Relaxed structures from a DFT study of interstitial H in amorphous Ga-Zn oxide (Ga:Zn = 2:1)

They can include metastable forms and reference structures, such as a clean host or a free molecule. Learned potentials proposed many of the starting structures, and made any amorphous part.

A periodic cell (Ga48HO96Zn24, charge +1), relaxed in r2SCAN:
169
Lattice="12.835 0 0 0 12.835 0 0 0 12.835" pbc="T T T"
Ga 4.982 2.205 0.074
Ga 9.159 7.998 0.052
O 1.266 12.747 0.054
Ga 11.048 3.167 0.269
O 1.418 9.936 0.274
O 3.783 8.275 0.413
O 6.75 2.54 0.479
O 11.634 12.162 0.541
O 9.393 9.816 0.612
O 8.99 0.281 0.665
O 3.027 5.479 0.692
Ga 1.952 1.428 0.767
O 5.674 5.983 0.926
O 10.854 7.264 0.852
Ga 3.265 9.96 0.894
O 0.721 7.043 1.032
Ga 0.303 11.188 1.136
O 3.682 1.696 1.25
Ga 7.586 1.183 1.524
Ga 4.103 6.864 1.53
O 8.544 6.971 1.518
O 6.21 0.013 1.633
O 12.045 9.8 1.916
Zn 10.646 0.363 1.962
O 11.068 2.58 2.024
Zn 1.629 5.558 1.978
Ga 6.89 6.66 2.115
Ga 0.091 8.225 2.276
Ga 10.249 9.982 2.256
O 1.048 1.697 2.433
Ga 10.142 6.925 2.608
O 5.553 7.873 2.598
O 3.655 10.568 2.61
O 0.073 4.777 2.713
O 1.064 11.643 2.793
O 8.174 2.278 2.851
Ga 12.668 3.006 2.928
O 4.998 3.86 2.886
O 9.828 11.625 2.907
Zn 5.026 12.065 2.965
Zn 3.746 2.355 3.074
O 3.171 6.356 3.132
Zn 9.657 3.418 3.234
O 1.568 8.662 3.294
Zn 6.787 3.557 3.369
O 9.556 8.659 3.356
O 7.283 5.497 3.506
O 11.844 7.324 3.46
O 10.242 5.284 3.563
Ga 0.557 0.33 3.669
Ga 2.134 10.36 3.679
O 11.566 0.559 3.844
O 4.452 0.803 3.926
Ga 4.078 4.96 4.004
Ga 5.644 9.049 3.98
O 6.126 10.82 4.055
O 2.726 3.661 4.163
Ga 12.131 5.716 4.312
Zn 2.081 7.308 4.568
Ga 10.136 12.02 4.663
O 12.611 3.048 4.796
O 7.053 8.098 4.906
Ga 8.707 8.959 4.972
Ga 6.764 6.233 5.101
O 6.657 2.822 5.206
O 9.645 3.136 5.224
O 0.987 5.698 5.167
O 4.309 8.995 5.223
O 1.272 0.557 5.32
Ga 5.429 1.419 5.33
Ga 1.359 3.858 5.34
O 8.663 10.791 5.323
O 4.98 5.866 5.364
O 2.071 10.595 5.454
Zn 11.204 1.886 5.574
Zn 9.645 5.042 5.552
Ga 6.949 11.383 5.625
O 9.505 0.633 5.699
Ga 8.209 2.018 5.834
O 11.323 11.379 5.921
O 6.819 0.354 5.986
O 11.311 5.793 6.067
Ga 3.841 10.482 6.232
Ga 2.823 0.703 6.308
O 7.96 5.573 6.331
O 4.159 12.289 6.277
O 4.044 2.112 6.377
O 2.496 7.362 6.46
Zn 4.417 7.486 6.46
O 9.543 8.399 6.461
O 12.583 8.558 6.623
Zn 0.141 12.334 6.593
Zn 11.011 9.663 6.818
Zn 1.455 9.268 6.947
O 1.88 3.933 7.092
O 5.987 10.617 7.077
Ga 1.975 5.8 7.342
Ga 12.021 6.964 7.3
O 11.725 0.959 7.377
Zn 10.108 12.56 7.369
O 8.093 2.818 7.66
Zn 9.041 7.213 7.813
Zn 5.437 12.364 7.81
O 1.917 0.529 7.939
Ga 7.485 4.61 7.874
O 3.045 10.072 7.856
Zn 4.686 3.003 7.951
O 5.573 7.479 7.978
O 0.497 11.05 8.046
O 5.714 4.562 8.349
O 0.52 6.274 8.391
Zn 1.892 2.556 8.546
Zn 6.019 9.283 8.506
O 8.442 12.686 8.475
O 5.828 1.267 8.63
O 10.833 7.545 8.598
O 10.48 10.854 8.554
Ga 2.265 11.598 8.695
Ga 7.656 1.476 8.89
O 8.309 5.883 8.927
O 3.052 5.969 8.854
Ga 4.868 6.104 8.999
Ga 11.975 1.422 9.13
O 4.068 12.215 9.343
Ga 12.121 11.02 9.422
O 3.54 2.56 9.494
Ga 8.879 11.204 9.515
O 0.275 2.756 9.601
O 7.733 9.789 9.561
O 10.262 1.885 9.685
H 10.163 2.84 9.768
Ga 4.474 1.087 9.979
Ga 1.443 6.478 10.045
O 12.278 12.717 10.209
Ga 11.323 7.931 10.288
O 5.166 9.381 10.401
O 1.952 10.958 10.434
O 12.272 9.583 10.585
O 7.715 1.853 10.663
Zn 8.188 6.561 10.696
O 2.198 8.056 10.683
O 4.994 6.406 10.815
Zn 3.914 10.887 10.767
O 1.633 4.863 10.934
O 12.623 6.9 11.051
O 9.542 11.932 11.091
O 9.816 7.559 11.206
Ga 6.843 9.469 11.206
Ga 0.391 3.461 11.327
Zn 4.039 8.012 11.328
Ga 1.22 9.492 11.265
Zn 9.428 1.048 11.364
O 7.429 4.932 11.572
O 5 0.849 11.685
Ga 7.766 3.2 11.898
Ga 12.505 0.242 12.015
O 4.66 3.789 11.966
O 7.422 7.931 11.981
O 12.088 2.017 12.073
Ga 2.909 4.338 12.147
Ga 5.73 5.334 12.082
O 7.103 11.001 12.181
O 9.464 2.829 12.389
O 1.782 2.878 12.482
O 12.058 4.559 12.471
O 4.112 11.081 12.627
Ga 8.811 11.415 12.718
Ga 12.226 6.402 12.784
Zn 5.652 12.145 12.777

A periodic cell (Ga48HO96Zn24, charge +1), relaxed in HSE06:
169
Lattice="12.835 0 0 0 12.835 0 0 0 12.835" pbc="T T T"
Ga 4.978 2.205 0.063
Ga 9.156 8.005 0.051
O 1.272 12.761 0.056
Ga 11.052 3.16 0.263
O 1.417 9.948 0.262
O 3.781 8.282 0.421
O 6.745 2.527 0.462
O 11.649 12.169 0.539
O 9.392 9.82 0.615
O 8.982 0.269 0.688
O 3.023 5.493 0.693
Ga 1.951 1.438 0.772
O 10.838 7.245 0.848
O 5.672 5.996 0.923
Ga 3.262 9.969 0.883
O 0.698 7.038 1.033
Ga 0.298 11.182 1.134
O 3.677 1.717 1.242
Ga 7.578 1.184 1.522
Ga 4.103 6.871 1.53
O 8.536 6.995 1.525
O 6.204 0.016 1.63
O 12.039 9.789 1.898
Zn 10.645 0.348 1.966
O 11.081 2.592 2.018
Zn 1.626 5.574 1.982
Ga 6.886 6.665 2.113
Ga 0.082 8.222 2.274
Ga 10.249 9.973 2.256
O 1.048 1.694 2.437
Ga 10.133 6.924 2.604
O 5.556 7.875 2.601
O 3.628 10.583 2.595
O 0.079 4.769 2.721
O 8.169 2.295 2.827
O 1.037 11.635 2.796
Ga 12.673 3.004 2.933
O 4.999 3.867 2.89
O 9.85 11.611 2.92
Zn 5.025 12.064 2.967
Zn 3.757 2.362 3.075
O 3.178 6.359 3.131
Zn 9.665 3.412 3.226
O 1.552 8.658 3.294
Zn 6.787 3.562 3.371
O 11.834 7.323 3.449
O 9.563 8.658 3.361
O 7.283 5.501 3.497
O 10.24 5.287 3.56
Ga 0.551 0.329 3.668
Ga 2.12 10.355 3.664
O 11.565 0.565 3.846
O 4.459 0.808 3.926
Ga 4.083 4.965 4.002
Ga 5.655 9.04 3.986
O 6.12 10.81 4.055
O 2.738 3.672 4.179
Ga 12.121 5.724 4.302
Zn 2.076 7.302 4.565
Ga 10.121 12.017 4.672
O 12.633 3.034 4.797
O 7.066 8.091 4.898
Ga 8.713 8.959 4.973
O 0.97 5.706 5.148
Ga 6.778 6.23 5.094
O 6.665 2.797 5.195
O 9.651 3.129 5.218
O 4.329 8.991 5.232
O 1.279 0.525 5.313
Ga 5.432 1.407 5.332
Ga 1.359 3.882 5.333
O 8.648 10.789 5.311
O 4.997 5.867 5.351
O 2.08 10.564 5.438
Zn 11.209 1.883 5.572
Zn 9.655 5.031 5.551
Ga 6.937 11.373 5.625
O 9.494 0.632 5.699
Ga 8.215 2.021 5.834
O 11.304 11.389 5.934
O 6.807 0.338 5.995
O 11.313 5.8 6.066
Ga 3.835 10.473 6.224
Ga 2.824 0.694 6.301
O 7.965 5.566 6.326
O 4.15 12.275 6.265
O 4.051 2.092 6.382
O 2.503 7.34 6.457
Zn 4.425 7.473 6.455
O 9.536 8.413 6.469
O 12.58 8.556 6.646
Zn 0.132 12.346 6.604
Zn 11.013 9.665 6.827
Zn 1.455 9.269 6.939
O 1.883 3.948 7.084
O 5.987 10.615 7.079
Ga 12.029 6.956 7.305
O 11.722 0.968 7.387
Ga 1.99 5.8 7.365
Zn 10.109 12.564 7.371
O 8.082 2.821 7.654
Zn 9.056 7.211 7.818
O 3.038 10.079 7.847
Zn 5.425 12.364 7.796
O 1.92 0.526 7.929
Ga 7.486 4.616 7.871
Zn 4.699 2.995 7.956
O 5.564 7.479 7.988
O 0.492 11.061 8.052
O 5.715 4.568 8.34
O 0.531 6.276 8.397
Zn 1.894 2.56 8.539
Zn 6.018 9.283 8.51
O 8.457 12.7 8.49
O 5.831 1.26 8.636
O 10.843 7.526 8.604
O 10.482 10.859 8.573
Ga 2.261 11.599 8.688
Ga 7.653 1.481 8.885
O 8.308 5.881 8.926
O 3.058 5.971 8.87
Ga 4.873 6.103 9.006
Ga 11.979 1.427 9.137
O 4.061 12.217 9.336
Ga 12.124 11.024 9.428
O 3.544 2.548 9.483
Ga 8.882 11.213 9.521
O 0.283 2.752 9.606
O 7.729 9.809 9.569
O 10.276 1.907 9.685
H 10.18 2.857 9.77
Ga 4.473 1.08 9.973
Ga 1.441 6.477 10.057
O 12.274 12.72 10.216
Ga 11.325 7.928 10.29
O 5.169 9.378 10.409
O 1.949 10.951 10.421
O 7.726 1.877 10.648
O 12.278 9.578 10.576
Zn 8.205 6.543 10.707
O 2.195 8.053 10.694
O 5.004 6.401 10.818
Zn 3.91 10.882 10.753
O 1.633 4.865 10.942
O 12.62 6.9 11.056
O 9.524 11.94 11.101
O 9.824 7.559 11.212
Ga 6.845 9.473 11.207
Zn 9.425 1.055 11.345
Ga 0.391 3.465 11.328
Zn 4.042 8.004 11.335
Ga 1.22 9.493 11.259
O 7.426 4.927 11.589
O 4.999 0.852 11.677
Ga 7.774 3.199 11.902
Ga 12.519 0.248 12.018
O 4.648 3.796 11.978
O 7.437 7.94 11.971
O 12.093 2.017 12.07
Ga 5.726 5.33 12.088
Ga 2.9 4.344 12.163
O 7.101 10.995 12.192
O 9.466 2.819 12.395
O 1.771 2.891 12.496
O 12.047 4.556 12.46
O 4.112 11.076 12.613
Ga 8.802 11.417 12.726
Ga 12.212 6.397 12.781
Zn 5.647 12.143 12.775

A periodic cell (Ga48O96Zn24), relaxed in r2SCAN:
168
Lattice="12.835 0 0 0 12.835 0 0 0 12.835" pbc="T T T"
Ga 4.976 2.19 0.046
O 1.138 12.829 0.018
Ga 9.15 8.012 0.068
O 1.408 9.981 0.238
Ga 10.91 3.193 0.278
O 9.231 3.703 0.403
O 3.738 8.255 0.407
O 6.711 2.531 0.512
O 8.991 0.317 0.625
O 9.367 9.834 0.642
O 11.578 12.113 0.554
O 2.984 5.437 0.684
Ga 1.884 1.456 0.755
O 10.834 7.231 0.843
O 5.648 5.955 0.877
Ga 3.252 9.957 0.87
O 0.696 7.028 1.026
Ga 0.265 11.18 1.135
O 3.612 1.764 1.19
Ga 7.567 1.155 1.517
Ga 4.084 6.835 1.509
O 8.521 7.027 1.553
O 6.2 12.804 1.602
O 12.031 9.78 1.911
Zn 10.626 0.388 1.982
O 11.122 2.482 1.996
Zn 1.604 5.544 1.986
Ga 6.87 6.607 2.081
Ga 0.075 8.21 2.284
Ga 10.24 10.019 2.279
O 1.076 1.69 2.46
Ga 10.133 6.908 2.606
O 5.536 7.826 2.586
O 3.65 10.563 2.582
O 0.041 4.748 2.673
O 1.063 11.638 2.778
O 8.151 2.169 2.908
Ga 12.66 2.976 2.932
O 4.992 3.837 2.873
O 9.839 11.663 2.95
Zn 5.035 12.035 2.953
Zn 3.736 2.331 3.058
Zn 9.602 3.419 3.081
O 3.154 6.333 3.113
O 1.557 8.666 3.294
Zn 6.777 3.493 3.372
O 9.597 8.665 3.365
O 10.227 5.253 3.537
O 7.267 5.445 3.47
O 11.846 7.282 3.457
Ga 0.569 0.312 3.694
Ga 2.15 10.361 3.681
O 11.588 0.588 3.89
O 4.486 0.795 3.897
Ga 4.08 4.941 3.991
Ga 5.662 9.011 3.965
O 6.155 10.786 4.02
O 2.733 3.644 4.169
Ga 12.12 5.664 4.303
Zn 2.058 7.293 4.552
Ga 10.176 12.024 4.732
O 12.602 3.095 4.79
O 7.084 8.064 4.872
Ga 8.729 8.945 4.967
O 9.644 3.088 5.149
O 0.987 5.675 5.148
Ga 6.782 6.197 5.073
O 6.65 2.797 5.221
O 4.34 9.009 5.219
O 1.342 0.564 5.311
Ga 5.426 1.383 5.346
Ga 1.369 3.833 5.348
O 4.988 5.868 5.328
O 8.687 10.777 5.323
Zn 9.649 4.979 5.532
O 2.159 10.624 5.45
Zn 11.224 1.888 5.572
Ga 6.97 11.357 5.593
O 11.492 11.279 5.743
O 9.511 0.596 5.828
Ga 8.219 2.026 5.848
O 6.836 0.327 5.986
O 11.297 5.79 6.056
Ga 2.873 0.687 6.331
O 7.969 5.547 6.307
Ga 3.954 10.519 6.267
O 4.261 12.333 6.325
O 4.064 2.128 6.388
O 2.493 7.35 6.433
Zn 4.412 7.48 6.425
O 9.576 8.409 6.458
O 12.61 8.559 6.617
Zn 0.145 12.321 6.559
Zn 11.044 9.704 6.746
Zn 1.479 9.308 6.91
O 5.999 10.587 7.04
O 1.84 3.919 7.113
O 11.882 1.009 7.268
Ga 1.948 5.796 7.32
Ga 12 6.981 7.281
Zn 9.983 12.825 7.613
O 8.105 2.851 7.667
Zn 9.034 7.278 7.838
O 3.075 10.077 7.845
Ga 7.49 4.633 7.882
Zn 5.768 12.447 7.865
O 1.968 0.52 7.954
Zn 4.729 2.989 7.984
O 5.551 7.483 7.953
O 0.517 11.051 8.039
O 5.703 4.597 8.323
O 0.497 6.273 8.377
Zn 6.034 9.268 8.482
O 10.437 10.99 8.464
Zn 1.843 2.504 8.551
O 10.839 7.577 8.601
O 7.991 12.545 8.565
Ga 2.311 11.607 8.675
O 5.95 1.443 8.761
O 3.027 6.004 8.827
O 8.271 5.954 8.914
Ga 7.852 1.565 9.039
Ga 4.847 6.118 8.978
Ga 11.844 1.431 9.061
O 10.024 1.312 9.189
O 4.197 12.216 9.288
Ga 12.082 11.068 9.366
O 3.501 2.531 9.488
O 7.774 9.654 9.531
Ga 8.816 11.156 9.485
O 0.159 2.741 9.607
Ga 4.511 1.092 9.953
Ga 1.445 6.522 10.008
O 12.313 12.739 10.184
Ga 11.319 7.953 10.294
O 5.188 9.361 10.387
O 2.027 11.003 10.42
O 12.274 9.618 10.533
Zn 8.178 6.536 10.723
O 2.175 8.098 10.664
Zn 3.989 10.909 10.72
O 8.081 2 10.838
O 4.925 6.406 10.799
O 1.631 4.889 10.886
O 12.605 6.886 11.043
Zn 9.691 0.941 11.135
O 9.6 11.796 11.052
Ga 0.313 3.601 11.21
O 9.804 7.589 11.209
Ga 6.867 9.431 11.185
Ga 1.224 9.567 11.217
Zn 4.02 8.032 11.318
O 7.315 4.884 11.423
O 5.031 0.834 11.668
O 11.395 1.85 11.904
O 4.572 3.755 11.944
Ga 12.358 0.249 12.006
Ga 5.661 5.29 12.026
O 7.412 7.911 12.01
Ga 7.895 3.303 12.105
O 7.133 11.001 12.104
Ga 2.826 4.287 12.153
O 1.566 2.88 12.446
O 12.025 4.504 12.415
O 4.131 11.049 12.598
Ga 8.831 11.435 12.694
Zn 5.675 12.115 12.736
Ga 12.202 6.382 12.774

A periodic cell (Ga48O96Zn24), relaxed in HSE06:
168
Lattice="12.835 0 0 0 12.835 0 0 0 12.835" pbc="T T T"
O 1.143 0.009 0.015
Ga 4.973 2.191 0.04
Ga 9.149 8.019 0.064
O 1.405 9.993 0.229
Ga 10.915 3.188 0.27
O 9.24 3.699 0.372
O 3.737 8.262 0.417
O 6.713 2.517 0.489
O 9.37 9.838 0.641
O 11.592 12.12 0.554
O 8.981 0.3 0.656
O 2.982 5.45 0.689
Ga 1.885 1.465 0.755
O 10.817 7.212 0.836
O 5.646 5.968 0.878
Ga 3.248 9.966 0.861
O 0.674 7.022 1.027
Ga 0.258 11.173 1.135
O 3.608 1.784 1.185
Ga 7.56 1.156 1.517
Ga 4.084 6.843 1.512
O 8.513 7.047 1.554
O 6.188 12.814 1.603
O 12.023 9.771 1.894
Zn 10.625 0.375 1.985
O 11.129 2.493 1.99
Zn 1.6 5.559 1.992
Ga 6.868 6.617 2.08
Ga 0.065 8.208 2.28
Ga 10.236 10.012 2.279
O 1.075 1.689 2.458
Ga 10.121 6.907 2.598
O 5.54 7.832 2.59
O 3.623 10.578 2.57
O 0.044 4.741 2.678
O 1.039 11.631 2.779
O 8.145 2.189 2.887
Ga 12.663 2.974 2.934
O 4.995 3.842 2.881
O 9.855 11.649 2.963
Zn 5.032 12.037 2.959
Zn 3.743 2.34 3.058
Zn 9.617 3.41 3.081
O 3.163 6.337 3.115
O 1.539 8.662 3.294
Zn 6.778 3.504 3.377
O 11.83 7.285 3.442
O 9.595 8.663 3.367
O 10.226 5.257 3.537
O 7.27 5.455 3.464
Ga 0.565 0.314 3.688
Ga 2.132 10.357 3.667
O 11.589 0.593 3.886
O 4.489 0.803 3.901
Ga 4.085 4.948 3.991
Ga 5.671 9.004 3.974
O 6.144 10.78 4.025
O 2.746 3.656 4.186
Ga 12.107 5.675 4.288
Zn 2.052 7.288 4.552
Ga 10.158 12.017 4.742
O 12.627 3.075 4.788
O 7.094 8.06 4.869
Ga 8.732 8.947 4.967
O 0.966 5.685 5.12
Ga 6.796 6.196 5.068
O 6.663 2.778 5.215
O 9.653 3.082 5.152
O 4.359 9.001 5.232
O 1.351 0.523 5.3
Ga 5.432 1.381 5.344
Ga 1.367 3.863 5.339
O 5.007 5.865 5.32
O 8.668 10.774 5.314
O 2.164 10.588 5.435
Zn 9.66 4.97 5.534
Zn 11.234 1.883 5.567
Ga 6.955 11.35 5.599
O 11.475 11.28 5.747
O 9.501 0.594 5.828
Ga 8.229 2.03 5.854
O 6.819 0.314 5.994
O 11.301 5.794 6.054
Ga 2.874 0.679 6.321
O 7.974 5.538 6.303
Ga 3.941 10.506 6.261
O 4.245 12.314 6.311
O 4.074 2.107 6.396
O 2.505 7.316 6.429
Zn 4.422 7.465 6.424
O 9.569 8.419 6.462
O 12.61 8.552 6.638
Zn 0.132 12.322 6.557
Zn 11.047 9.699 6.745
Zn 1.474 9.313 6.908
O 5.996 10.589 7.049
O 1.846 3.935 7.102
O 11.885 1.012 7.27
Ga 1.971 5.793 7.35
Ga 12.014 6.968 7.286
Zn 9.98 0.006 7.624
O 8.094 2.849 7.668
Zn 9.055 7.267 7.839
O 3.064 10.085 7.84
Zn 5.73 12.451 7.844
O 1.972 0.522 7.943
Ga 7.491 4.635 7.881
Zn 4.74 2.983 7.991
O 5.544 7.483 7.966
O 0.512 11.062 8.041
O 5.707 4.601 8.319
O 0.512 6.274 8.385
Zn 1.85 2.507 8.543
Zn 6.034 9.268 8.49
O 10.44 10.997 8.48
O 10.852 7.553 8.604
O 8.024 12.562 8.568
Ga 2.304 11.612 8.669
O 5.946 1.429 8.766
O 3.037 6.006 8.85
O 8.276 5.946 8.911
Ga 7.838 1.564 9.036
Ga 4.857 6.117 8.99
Ga 11.858 1.434 9.061
O 10.046 1.341 9.183
O 4.182 12.221 9.287
Ga 12.085 11.072 9.37
O 3.506 2.525 9.482
O 7.768 9.677 9.541
Ga 8.821 11.166 9.489
O 0.171 2.739 9.614
Ga 4.506 1.086 9.954
Ga 1.446 6.525 10.022
O 12.308 12.739 10.189
Ga 11.322 7.949 10.293
O 5.189 9.361 10.398
O 2.019 10.997 10.407
O 12.277 9.613 10.522
Zn 8.195 6.518 10.729
O 2.172 8.098 10.676
Zn 3.979 10.905 10.71
O 8.087 2.003 10.823
O 4.933 6.403 10.807
O 1.636 4.896 10.897
O 12.604 6.887 11.047
Zn 9.703 0.949 11.106
O 9.582 11.808 11.061
Ga 0.323 3.609 11.209
O 9.813 7.589 11.211
Ga 6.867 9.438 11.19
Ga 1.22 9.568 11.213
Zn 4.022 8.026 11.327
O 7.31 4.88 11.433
O 5.019 0.836 11.667
O 11.397 1.842 11.909
Ga 12.367 0.253 12.008
O 4.565 3.763 11.958
Ga 5.66 5.29 12.035
O 7.427 7.92 11.998
Ga 7.897 3.297 12.095
O 7.13 10.996 12.122
Ga 2.823 4.295 12.17
O 12.024 4.5 12.404
O 1.564 2.892 12.453
O 4.13 11.045 12.587
Ga 8.824 11.439 12.7
Zn 5.668 12.115 12.741
Ga 12.189 6.376 12.77

A periodic cell (Ga48HO96Zn24, charge +1), relaxed in r2SCAN:
169
Lattice="12.835 0 0 0 12.835 0 0 0 12.835" pbc="T T T"
Ga 4.981 2.19 0.045
O 1.145 12.829 0.019
Ga 9.162 8.01 0.082
Ga 10.916 3.189 0.28
O 1.424 9.982 0.253
O 9.237 3.701 0.417
O 3.749 8.258 0.402
O 6.714 2.534 0.522
O 9.002 0.32 0.634
O 9.376 9.835 0.646
O 11.587 12.109 0.561
Ga 1.89 1.461 0.75
O 2.997 5.447 0.652
O 5.665 5.95 0.864
O 10.862 7.249 0.882
Ga 3.273 9.959 0.875
O 0.695 7.026 1.024
Ga 0.279 11.183 1.142
O 3.617 1.766 1.187
Ga 7.573 1.157 1.524
Ga 4.103 6.831 1.49
O 8.537 7.021 1.565
O 6.216 12.795 1.599
Zn 1.619 5.535 1.949
O 12.045 9.782 1.929
Zn 10.629 0.383 1.985
O 11.133 2.483 2.002
Ga 6.881 6.595 2.082
Ga 0.074 8.199 2.284
Ga 10.251 10.025 2.278
O 1.081 1.691 2.462
Ga 10.147 6.913 2.63
O 5.54 7.815 2.581
O 3.675 10.543 2.595
O 0.072 4.757 2.69
O 1.086 11.641 2.781
O 8.15 2.168 2.92
Ga 12.672 2.979 2.929
O 4.995 3.839 2.875
O 9.843 11.66 2.965
Zn 5.057 12.04 2.955
Zn 3.745 2.327 3.054
Zn 9.607 3.41 3.075
O 3.159 6.321 3.093
O 1.529 8.674 3.334
Zn 6.775 3.489 3.384
O 9.622 8.663 3.375
O 10.255 5.252 3.539
O 7.265 5.446 3.489
O 11.884 7.303 3.546
Ga 0.584 0.312 3.696
Ga 2.168 10.363 3.682
O 11.598 0.574 3.91
O 4.493 0.794 3.895
Ga 5.652 9.02 3.945
Ga 4.079 4.933 3.993
O 6.179 10.787 4.022
O 2.73 3.638 4.172
Ga 12.14 5.618 4.307
Zn 2.125 7.271 4.516
Ga 10.211 12.027 4.739
O 12.583 3.132 4.789
O 7.065 8.069 4.866
Ga 8.703 8.941 4.945
Ga 6.752 6.204 5.082
O 6.636 2.796 5.234
O 9.639 3.085 5.15
O 1.008 5.675 5.206
O 4.329 9.025 5.201
O 1.33 0.576 5.323
O 4.951 5.889 5.336
Ga 5.413 1.377 5.359
Ga 1.379 3.805 5.364
H 12.406 8.413 5.422
O 8.708 10.76 5.365
Zn 9.607 4.976 5.508
O 2.154 10.637 5.457
Zn 11.227 1.889 5.577
Ga 6.987 11.361 5.597
O 11.5 11.216 5.749
O 9.517 0.59 5.829
Ga 8.211 2.021 5.847
O 6.842 0.329 5.992
O 11.272 5.771 6.059
Ga 2.859 0.684 6.346
O 7.954 5.568 6.314
Ga 3.985 10.535 6.266
O 4.264 12.35 6.32
O 4.044 2.13 6.398
O 2.437 7.445 6.425
Zn 4.38 7.514 6.432
O 9.558 8.374 6.434
O 12.524 8.516 6.385
Zn 0.148 12.288 6.57
Zn 1.522 9.32 6.869
Zn 10.807 9.807 6.862
O 5.998 10.593 7.038
O 1.802 3.932 7.134
O 11.881 0.978 7.269
Ga 1.893 5.831 7.261
Ga 11.901 6.943 7.296
Zn 9.952 0.04 7.639
O 8.106 2.86 7.673
O 3.114 10.077 7.845
Ga 7.493 4.642 7.889
Zn 8.99 7.316 7.854
O 5.53 7.492 7.948
Zn 5.774 12.457 7.869
O 1.93 0.474 7.956
Zn 4.732 2.996 7.985
O 0.514 10.926 8.017
O 5.704 4.609 8.326
O 0.476 6.396 8.339
Zn 6.007 9.279 8.489
O 10.434 11.006 8.489
Zn 1.84 2.509 8.557
O 10.865 7.793 8.561
O 7.998 12.564 8.579
Ga 2.33 11.585 8.676
O 5.947 1.453 8.762
O 2.991 6.029 8.771
O 8.316 5.955 8.919
Ga 4.816 6.12 8.961
Ga 11.856 1.426 9.06
Ga 7.838 1.588 9.054
O 10.037 1.333 9.203
O 4.204 12.217 9.288
Ga 12.105 11.061 9.378
O 3.496 2.524 9.479
O 7.785 9.652 9.52
Ga 8.8 11.176 9.515
O 0.158 2.745 9.603
Ga 4.512 1.094 9.957
Ga 1.453 6.532 9.994
O 12.335 12.731 10.176
Ga 11.332 7.986 10.311
O 5.195 9.364 10.393
O 2.032 11.003 10.419
O 12.281 9.635 10.572
Zn 8.198 6.521 10.739
O 2.176 8.101 10.664
Zn 4.001 10.923 10.732
O 4.89 6.389 10.786
O 8.082 2.004 10.85
O 1.631 4.889 10.857
O 12.6 6.873 11.022
Zn 9.696 0.955 11.143
O 9.617 11.806 11.062
Ga 0.313 3.6 11.21
O 9.839 7.554 11.231
Ga 6.88 9.427 11.183
Ga 1.241 9.572 11.237
Zn 4.024 8.033 11.316
O 7.319 4.882 11.416
O 5.042 0.833 11.667
O 11.411 1.849 11.906
O 4.579 3.747 11.928
Ga 12.364 0.242 12.006
Ga 5.659 5.287 12.009
O 7.437 7.911 12.006
Ga 7.897 3.308 12.119
Ga 2.835 4.288 12.124
O 7.151 11.006 12.086
O 1.571 2.89 12.442
O 12.029 4.506 12.42
O 4.142 11.059 12.607
Ga 8.841 11.44 12.702
Zn 5.694 12.117 12.731
Ga 12.199 6.384 12.765
